Relaxed surfaces of Cs2Cu2TiSnO6 (P21/m)

Miller indices refer to the conventional cell with roughly a = 5.9 Å, b = 5.7 Å, c = 13.4 Å, beta = 97.9°. A slab's termination, or an adsorbate's site, needn't be the most stable one. Unless it was free, the lattice is the bulk crystal's, which may come from another functional.

A (001) slab (4 Cs, 4 Cu, 12 O, 2 Sn and 2 Ti atoms), relaxed in r2SCAN+rVV10:
24
Lattice="5.7366 0 0 0 5.9365 0 0 0 29.4896" pbc="T T F"
Cs 1.434 4.098 8.594
O 4.302 3.38 9.028
Ti 4.302 2.924 10.668
O 2.886 1.574 10.951
O 5.719 1.574 10.951
Cu 2.919 5.753 11.301
Cu 5.686 5.753 11.301
O 2.897 3.978 11.573
O 5.707 3.978 11.573
Sn 1.434 2.589 11.998
O 1.434 2.239 13.865
Cs 4.302 2.448 14.734
Cs 1.434 5.319 14.755
O 4.302 5.528 15.625
Sn 4.302 5.178 17.492
O 0.029 3.788 17.917
O 2.839 3.788 17.917
Cu 0.051 2.014 18.188
Cu 2.817 2.014 18.188
O 0.018 0.255 18.539
O 2.85 0.255 18.539
Ti 1.434 4.842 18.822
O 1.434 4.387 20.462
Cs 4.302 3.668 20.896

A (001) slab (4 Cs, 4 Cu, 12 O, 2 Sn and 2 Ti atoms), relaxed in r2SCAN+rVV10:
24
Lattice="5.7366 0 0 0 5.9365 0 0 0 29.5935" pbc="T T F"
Cs 1.434 0.532 8.72
O 4.302 5.651 9.099
Sn 4.302 4.993 10.882
O 0.032 3.608 11.259
O 2.836 3.608 11.259
Cu 2.892 1.853 11.64
Cu 5.713 1.853 11.64
O 0.033 0.076 11.961
O 2.835 0.076 11.961
Ti 1.434 4.623 12.186
O 1.434 4.235 13.847
Cs 4.302 4.558 14.723
Cs 1.434 1.379 14.871
O 4.302 1.702 15.747
Ti 4.302 1.313 17.407
O 2.901 5.861 17.633
O 5.704 5.861 17.633
Cu 0.023 4.083 17.954
Cu 2.845 4.083 17.954
O 2.9 2.328 18.334
O 5.705 2.328 18.334
Sn 1.434 0.944 18.712
O 1.434 0.286 20.494
Cs 4.302 5.405 20.874

A (001) slab (8 Cs, 8 Cu, 24 O, 4 Sn and 4 Ti atoms), relaxed in r2SCAN+rVV10 with the first 28 atoms held:
48
Lattice="5.7366 0 0 0 5.9365 0 0 0 42.8223" pbc="T T F"
O 1.434 4.242 13.824
Cs 4.302 4.542 14.737
Cs 1.434 1.395 14.856
O 4.302 1.694 15.77
Ti 4.302 1.265 17.419
O 2.902 5.794 17.582
O 5.703 5.794 17.582
Cu 2.884 4.028 17.98
Cu 5.721 4.028 17.98
O 2.899 2.265 18.357
O 5.706 2.265 18.357
Sn 1.434 0.848 18.652
O 1.434 0.387 20.495
Cs 4.302 0.611 21.404
Cs 1.434 3.496 21.419
O 4.302 3.72 22.327
Sn 4.302 3.259 24.17
O 0.031 1.841 24.465
O 2.837 1.841 24.465
Cu 0.016 0.079 24.842
Cu 2.852 0.079 24.842
O 0.034 4.249 25.24
O 2.835 4.249 25.24
Ti 1.434 2.841 25.403
O 1.434 2.412 27.052
Cs 4.302 2.712 27.966
Cs 1.434 5.501 28.085
O 4.302 5.801 28.999
Cs 1.434 0.59 8.713
O 4.302 5.691 9.092
Sn 4.302 5.022 10.87
O 0.031 3.632 11.238
O 2.837 3.632 11.238
Cu 2.894 1.878 11.628
Cu 5.711 1.878 11.628
O 0.034 0.1 11.953
O 2.834 0.1 11.953
Ti 1.434 4.643 12.167
Ti 4.302 5.4 30.655
O 2.902 4.007 30.87
O 5.703 4.007 30.87
Cu 0.025 2.229 31.195
Cu 2.843 2.229 31.195
O 2.899 0.475 31.584
O 5.706 0.475 31.584
Sn 1.434 5.021 31.952
O 1.434 4.352 33.731
Cs 4.302 3.516 34.11
